Relaxed crystal structures

Pt4Zn3Ga (I4/mmm), relaxed in r2SCAN:
{"group": "I4/mmm", "cell": {"a": 4.019, "c": 14.133}, "sites": [["Pt", "8g", 0, 0.5, 0.1235], ["Zn", "2a", 0, 0, 0], ["Zn", "4e", 0, 0, 0.249], ["Ga", "2b", 0, 0, 0.5]]}

Y3Pt7Si4 (C2/m), relaxed in r2SCAN:
{"group": "C2/m", "cell": {"a": 15.415, "b": 4.015, "c": 9.403, "beta": 125.14}, "sites": [["Y", "2a", 0, 0, 0], ["Y", "4i", 0.3285, 0, 0.3314], ["Pt", "2c", 0, 0, 0.5], ["Pt", "4i", 0.1693, 0, 0.4179], ["Pt", "4i", 0.3044, 0, 0.9557], ["Pt", "4i", 0.4921, 0, 0.7348], ["Si", "4i", 0.1108, 0, 0.8251], ["Si", "4i", 0.3315, 0, 0.7271]]}

Ti3CrPt12 (P4/mmm), relaxed in r2SCAN:
{"group": "P4/mmm", "cell": {"a": 3.918, "c": 15.661}, "sites": [["Ti", "1a", 0, 0, 0], ["Ti", "2g", 0, 0, 0.2546], ["Cr", "1b", 0, 0, 0.5], ["Pt", "1c", 0.5, 0.5, 0], ["Pt", "1d", 0.5, 0.5, 0.5], ["Pt", "2h", 0.5, 0.5, 0.2484], ["Pt", "4i", 0, 0.5, 0.1241], ["Pt", "4i", 0, 0.5, 0.3721]]}

TbPt4Ag (F-43m), relaxed in r2SCAN:
{"group": "F-43m", "cell": {"a": 7.523}, "sites": [["Tb", "4a", 0, 0, 0], ["Pt", "16e", 0.6245, 0.6245, 0.6245], ["Ag", "4c", 0.25, 0.25, 0.25]]}

TbPt4Ag (Cmmm), relaxed in r2SCAN:
{"group": "Cmmm", "cell": {"a": 5.317, "b": 9.265, "c": 4.516}, "sites": [["Tb", "2a", 0, 0, 0], ["Pt", "4i", 0, 0.3165, 0], ["Pt", "4f", 0.25, 0.25, 0.5], ["Ag", "2c", 0.5, 0, 0.5]]}
